Relaxed structures from a DFT study of Ti at the Σ5 (001) twist grain boundary in fcc Ir

They can include metastable forms and reference structures, such as a clean host or a free molecule. Learned potentials proposed many of the starting structures, and made any amorphous part.

A periodic cell (Ir139Ti), relaxed in r2SCAN with the first 20 atoms held:
140
Lattice="6.0794 6.0794 0 -6.0794 6.0794 0 -1.2228 -2.4329 27.4378" pbc="T T T"
Ir -0.001 0.001 0.864
Ir -0.001 6.08 0.864
Ir -1.23 2.445 1.172
Ir 1.23 3.635 1.172
Ir -2.444 4.85 1.172
Ir 3.635 4.849 1.172
Ir -3.634 7.31 1.171
Ir 2.445 7.31 1.171
Ir -1.23 8.524 1.172
Ir 1.23 9.714 1.172
Ir -1.815 -0.624 26.271
Ir -0.621 1.839 26.271
Ir -3.026 3.052 26.274
Ir 3.053 3.052 26.274
Ir -5.492 4.243 26.271
Ir 0.587 4.243 26.271
Ir -1.815 5.455 26.271
Ir -0.621 7.919 26.271
Ir -4.259 6.686 26.572
Ir 1.82 6.686 26.572
Ir 0.607 1.807 3
Ir -3.039 3.038 3.041
Ir 3.038 3.037 3.042
Ir -0.603 4.27 3.001
Ir -4.266 5.471 3.002
Ir 1.817 5.47 3.001
Ir -1.81 6.684 3.003
Ir 4.271 6.682 3.002
Ir 0.61 7.889 3.001
Ir -0.603 10.345 3.003
Ir 0.004 -0.007 4.946
Ir -1.201 2.43 4.937
Ir 1.203 3.642 4.943
Ir -2.43 4.871 4.942
Ir 3.647 4.865 4.942
Ir 0.007 6.079 4.941
Ir -3.642 7.279 4.944
Ir 2.443 7.277 4.941
Ir -1.2 8.51 4.939
Ir 1.21 9.721 4.944
Ir -0.601 4.241 6.848
Ir 0.629 1.811 6.864
Ir -3.038 3.036 6.868
Ir 3.054 3.043 6.852
Ir -4.254 5.452 6.87
Ir 1.828 5.452 6.864
Ir -1.818 6.692 6.865
Ir 4.251 6.702 6.853
Ir 0.62 7.884 6.854
Ir -0.615 10.332 6.867
Ir 0.019 -0.016 8.791
Ir -1.199 2.423 8.788
Ir 1.202 3.633 8.783
Ir -2.437 4.87 8.787
Ir 3.654 4.859 8.79
Ir 0.003 6.075 8.781
Ir -3.642 7.265 8.781
Ir 2.446 7.272 8.784
Ir -1.196 8.507 8.788
Ir 1.222 9.731 8.794
Ir -1.773 0.572 10.724
Ir 0.625 1.783 10.726
Ir -3.038 3.043 10.679
Ir 3.016 2.999 10.683
Ir -0.621 4.283 10.723
Ir 1.818 5.461 10.72
Ir -1.827 6.667 10.723
Ir 0.633 7.904 10.726
Ir -0.583 10.342 10.735
Ti -4.274 5.442 10.799
Ir -1.22 2.426 12.542
Ir -2.417 4.822 12.549
Ir 2.47 7.292 12.547
Ir -1.233 8.509 12.547
Ir -4.835 3.602 12.565
Ir 1.227 3.628 12.551
Ir 3.632 4.819 12.553
Ir -3.626 7.303 12.551
Ir -0.009 -0.014 12.831
Ir 0.006 6.079 12.851
Ir -3.046 3.051 14.595
Ir 3.031 3.07 14.616
Ir -0.611 1.821 14.894
Ir -5.496 4.288 14.886
Ir 0.578 4.284 14.886
Ir -1.829 5.509 14.893
Ir 4.258 5.498 14.89
Ir -4.288 6.689 14.882
Ir 1.794 6.686 14.882
Ir -0.606 7.902 14.89
Ir -2.446 1.237 16.72
Ir 1.219 2.442 16.714
Ir -1.239 3.661 16.713
Ir -3.662 4.865 16.719
Ir 2.419 4.865 16.718
Ir -2.447 7.317 16.719
Ir 1.221 8.523 16.715
Ir -1.236 9.738 16.715
Ir -0.012 0.018 16.76
Ir -0.01 6.094 16.759
Ir -1.846 -0.596 18.657
Ir -0.616 1.844 18.657
Ir -3.051 3.05 18.652
Ir 3.029 3.047 18.652
Ir -5.484 4.254 18.655
Ir 0.599 4.256 18.656
Ir -1.845 5.484 18.656
Ir -4.256 6.693 18.663
Ir 1.825 6.693 18.662
Ir -0.615 7.922 18.656
Ir -0.007 -0.001 20.586
Ir -2.435 1.232 20.579
Ir -4.88 2.43 20.581
Ir 1.201 2.43 20.58
Ir -1.225 3.661 20.572
Ir -3.655 4.871 20.58
Ir 2.424 4.871 20.58
Ir -0.007 6.079 20.586
Ir -2.434 7.311 20.58
Ir -1.226 9.741 20.573
Ir -1.829 -0.592 22.503
Ir -0.617 1.819 22.503
Ir -3.057 3.048 22.496
Ir 3.022 3.048 22.496
Ir -5.467 4.257 22.502
Ir 0.613 4.257 22.502
Ir -1.828 5.487 22.503
Ir -4.261 6.693 22.507
Ir 1.818 6.693 22.508
Ir -0.618 7.899 22.503
Ir 0.006 0.003 24.445
Ir -2.451 1.218 24.443
Ir -4.866 2.426 24.439
Ir 1.213 2.426 24.439
Ir -1.223 3.648 24.4
Ir -3.653 4.876 24.439
Ir 2.426 4.876 24.439
Ir 0.006 6.083 24.444
Ir -2.451 7.298 24.443
Ir -1.223 9.728 24.399

A slab (Ir139Ti), relaxed in r2SCAN with the first 20 atoms held:
140
Lattice="6.0794 6.0794 0 -6.0794 6.0794 0 0 0 38.07" pbc="T T F"
Ir -0.622 1.843 17.868
Ir -3.026 3.053 17.868
Ir 3.053 3.053 17.868
Ir 0.588 4.247 17.868
Ir -1.816 5.457 17.868
Ir 4.263 5.458 17.868
Ir -0.622 7.922 17.868
Ir 0.588 10.327 17.868
Ir -4.258 6.689 18.172
Ir 1.821 6.69 18.172
Ir -1.219 3.65 19.899
Ir -1.219 9.73 19.899
Ir 0.013 1.208 20.204
Ir 2.418 2.418 20.204
Ir -4.856 4.882 20.204
Ir 1.223 4.883 20.204
Ir -2.451 6.092 20.204
Ir 3.628 6.093 20.204
Ir 0.013 7.287 20.204
Ir 2.418 8.497 20.204
Ir -0.578 1.838 6.504
Ir 0.593 4.287 6.504
Ir 4.269 5.447 6.492
Ir -1.86 5.462 6.504
Ir -4.259 6.69 6.505
Ir 1.821 6.69 6.506
Ir -0.627 7.933 6.492
Ir -3.014 9.14 6.492
Ir 3.049 9.093 6.504
Ir 0.577 10.319 6.492
Ir 1.246 2.465 8.309
Ir -1.219 3.65 8.317
Ir -3.684 4.835 8.309
Ir 2.431 4.869 8.317
Ir -0.033 6.111 8.308
Ir 6.076 6.079 8.316
Ir -2.435 7.301 8.316
Ir 3.675 7.268 8.308
Ir 1.21 8.51 8.317
Ti -1.219 9.729 8.252
Ir -0.604 1.826 10.25
Ir 3.047 3.047 10.243
Ir -1.834 5.474 10.25
Ir 4.257 5.463 10.243
Ir -0.616 7.917 10.243
Ir 0.594 10.332 10.243
Ir 0.606 4.266 10.25
Ir -4.259 6.69 10.255
Ir 1.821 6.69 10.256
Ir 3.035 9.114 10.25
Ir 1.195 2.424 12.189
Ir -1.219 3.65 12.168
Ir -3.634 4.876 12.189
Ir 2.44 4.866 12.177
Ir 0.006 6.064 12.189
Ir -2.436 7.308 12.175
Ir 3.635 7.316 12.189
Ir 1.202 8.513 12.177
Ir -1.219 9.729 12.163
Ir -0.002 12.151 12.175
Ir -0.61 1.817 14.094
Ir 3.026 3.046 14.094
Ir 0.615 4.259 14.094
Ir -1.828 5.483 14.094
Ir 4.255 5.483 14.094
Ir -4.259 6.69 14.101
Ir 1.821 6.69 14.102
Ir -0.614 7.896 14.094
Ir 3.027 9.12 14.094
Ir 0.615 10.334 14.094
Ir 1.214 2.426 16.034
Ir -1.219 3.65 15.995
Ir -3.652 4.874 16.035
Ir 2.427 4.876 16.035
Ir -6.071 6.084 16.036
Ir 0.005 6.083 16.035
Ir -2.447 7.296 16.036
Ir 3.636 7.297 16.035
Ir 1.215 8.503 16.035
Ir -1.219 9.73 15.997
Ir -1.825 1.838 22.036
Ir 0.595 3.042 22.036
Ir -3.033 4.258 22.036
Ir 3.046 4.258 22.036
Ir -0.613 5.462 22.036
Ir -1.825 7.918 22.035
Ir 0.595 9.122 22.036
Ir -0.613 11.542 22.035
Ir -4.259 6.69 22.077
Ir 1.821 6.69 22.077
Ir -0.014 1.216 23.976
Ir 2.426 2.445 23.975
Ir -1.219 3.65 23.971
Ir 1.215 4.856 23.975
Ir -2.424 6.085 23.976
Ir 3.655 6.085 23.976
Ir -0.014 7.295 23.976
Ir 2.426 8.524 23.975
Ir -1.219 9.73 23.971
Ir 1.215 10.935 23.975
Ir 0.604 3.035 25.891
Ir -3.042 4.265 25.891
Ir 3.038 4.265 25.891
Ir -0.604 5.473 25.892
Ir -4.259 6.69 25.899
Ir 1.821 6.69 25.899
Ir -1.834 7.907 25.891
Ir 4.245 7.907 25.892
Ir 0.604 9.115 25.891
Ir -0.604 11.552 25.891
Ir -0.004 1.219 27.821
Ir 2.429 2.434 27.821
Ir -1.219 3.65 27.815
Ir 1.212 4.866 27.82
Ir -2.435 6.082 27.821
Ir 3.645 6.082 27.821
Ir -0.004 7.298 27.821
Ir 2.429 8.514 27.82
Ir -1.219 9.73 27.815
Ir 1.212 10.945 27.821
Ir -1.825 1.827 29.76
Ir 0.604 3.044 29.76
Ir -3.042 4.256 29.76
Ir 3.037 4.256 29.76
Ir -0.613 5.474 29.76
Ir 5.466 5.474 29.76
Ir -4.259 6.69 29.761
Ir 1.821 6.69 29.762
Ir -1.825 7.906 29.76
Ir 0.604 9.124 29.76
Ir -0.002 1.218 31.576
Ir 2.428 2.434 31.576
Ir -1.219 3.65 31.578
Ir -4.866 4.866 31.576
Ir 1.213 4.866 31.576
Ir -2.436 6.082 31.576
Ir 3.644 6.082 31.576
Ir -0.002 7.297 31.576
Ir 2.428 8.514 31.576
Ir -1.219 9.73 31.578

A slab (Ir139Ti), relaxed in r2SCAN with the first 20 atoms held:
140
Lattice="6.0794 6.0794 0 -6.0794 6.0794 0 0 0 38.07" pbc="T T F"
Ir -0.622 1.843 17.868
Ir -3.026 3.053 17.868
Ir 3.053 3.053 17.868
Ir 0.588 4.247 17.868
Ir -1.816 5.457 17.868
Ir 4.263 5.458 17.868
Ir -0.622 7.922 17.868
Ir 0.588 10.327 17.868
Ir -4.258 6.689 18.172
Ir 1.821 6.69 18.172
Ir -1.219 3.65 19.899
Ir -1.219 9.73 19.899
Ir 0.013 1.208 20.204
Ir 2.418 2.418 20.204
Ir -4.856 4.882 20.204
Ir 1.223 4.883 20.204
Ir -2.451 6.092 20.204
Ir 3.628 6.093 20.204
Ir 0.013 7.287 20.204
Ir 2.418 8.497 20.204
Ir -0.611 1.827 6.494
Ir -3.043 3.043 6.494
Ir 3.037 3.043 6.494
Ir 0.605 4.257 6.494
Ir -1.827 5.474 6.494
Ir 4.252 5.473 6.494
Ir -4.259 6.69 6.492
Ir 1.821 6.69 6.492
Ir -0.611 7.906 6.494
Ir 0.605 10.336 6.494
Ir -0.003 0.004 8.309
Ir 1.215 2.434 8.309
Ir -1.219 3.65 8.307
Ir -3.653 4.866 8.309
Ir 2.427 4.866 8.309
Ir -0.003 6.084 8.309
Ir -2.435 7.296 8.309
Ir 3.644 7.296 8.309
Ir 1.215 8.513 8.309
Ir -1.219 9.73 8.307
Ir -0.611 1.826 10.249
Ir -3.043 3.042 10.248
Ir 3.037 3.042 10.248
Ir 0.605 4.259 10.248
Ir -1.827 5.475 10.249
Ir 4.253 5.474 10.249
Ir -0.611 7.905 10.249
Ir 0.605 10.338 10.248
Ir -4.259 6.69 10.254
Ir 1.821 6.69 10.254
Ir 1.206 2.433 12.179
Ir -1.219 3.65 12.171
Ir -3.644 4.867 12.179
Ir 2.435 4.867 12.179
Ir -0.002 6.075 12.179
Ir -2.437 7.305 12.178
Ir 3.643 7.305 12.179
Ir 1.206 8.513 12.179
Ir -1.219 9.73 12.171
Ir -0.002 12.154 12.179
Ir -0.613 1.816 14.095
Ir 3.026 3.045 14.095
Ir 0.616 4.255 14.095
Ir -1.825 5.484 14.096
Ir 4.254 5.484 14.095
Ir -4.259 6.69 14.1
Ir 1.821 6.69 14.1
Ir -0.613 7.896 14.096
Ir 3.025 9.125 14.095
Ir 0.616 10.335 14.095
Ir 1.214 2.424 16.035
Ir -1.219 3.65 15.995
Ir -3.652 4.877 16.035
Ir 2.427 4.876 16.035
Ir -6.072 6.083 16.035
Ir 0.008 6.083 16.036
Ir -2.446 7.297 16.035
Ir 3.633 7.297 16.035
Ir 1.214 8.503 16.035
Ir -1.219 9.73 15.995
Ir -1.824 1.838 22.036
Ir 0.594 3.043 22.032
Ir -3.031 4.258 22.037
Ir 3.044 4.259 22.036
Ir -0.613 5.464 22.037
Ir -1.827 7.918 22.037
Ir 0.594 9.122 22.033
Ir -0.614 11.54 22.035
Ir -4.26 6.689 22.077
Ir 1.821 6.692 22.076
Ir -0.013 1.212 23.978
Ir 2.424 2.445 23.976
Ir -1.217 3.651 23.971
Ir 1.214 4.86 23.978
Ir -2.425 6.085 23.976
Ir 3.655 6.085 23.975
Ir -0.014 7.297 23.977
Ir 2.43 8.526 23.976
Ir -1.223 9.729 23.972
Ir 1.214 10.934 23.976
Ir -1.829 1.828 25.893
Ir 0.604 3.036 25.889
Ir -3.04 4.267 25.899
Ir 3.033 4.267 25.892
Ir -0.605 5.476 25.899
Ir -4.258 6.688 25.907
Ir 1.821 6.696 25.9
Ir -1.837 7.907 25.899
Ir 0.603 9.114 25.889
Ir -0.605 11.546 25.893
Ir -0.018 1.228 27.805
Ir -1.223 3.656 27.819
Ir -4.862 4.87 27.824
Ir 1.226 4.857 27.805
Ir -2.434 6.082 27.833
Ir 3.645 6.082 27.821
Ir -0.01 7.296 27.825
Ir -3.647 8.51 27.825
Ir 2.419 8.5 27.805
Ir -1.21 9.744 27.8
Ir -1.813 1.826 29.747
Ir 0.604 3.045 29.739
Ir 3.025 4.259 29.747
Ir 1.821 6.703 29.747
Ir 0.604 9.124 29.74
Ir -0.614 11.543 29.745
Ir -3.023 4.29 29.797
Ir -0.647 5.495 29.799
Ir -4.225 6.67 29.799
Ir -1.846 7.873 29.799
Ir 0.019 1.195 31.578
Ir 2.408 2.462 31.575
Ir -1.2 3.624 31.577
Ir 1.193 4.891 31.578
Ir 3.643 6.083 31.558
Ir 0.025 7.319 31.575
Ir 2.451 8.535 31.576
Ir -1.242 9.71 31.578
Ir 1.186 10.927 31.575
Ti -2.436 6.083 31.704
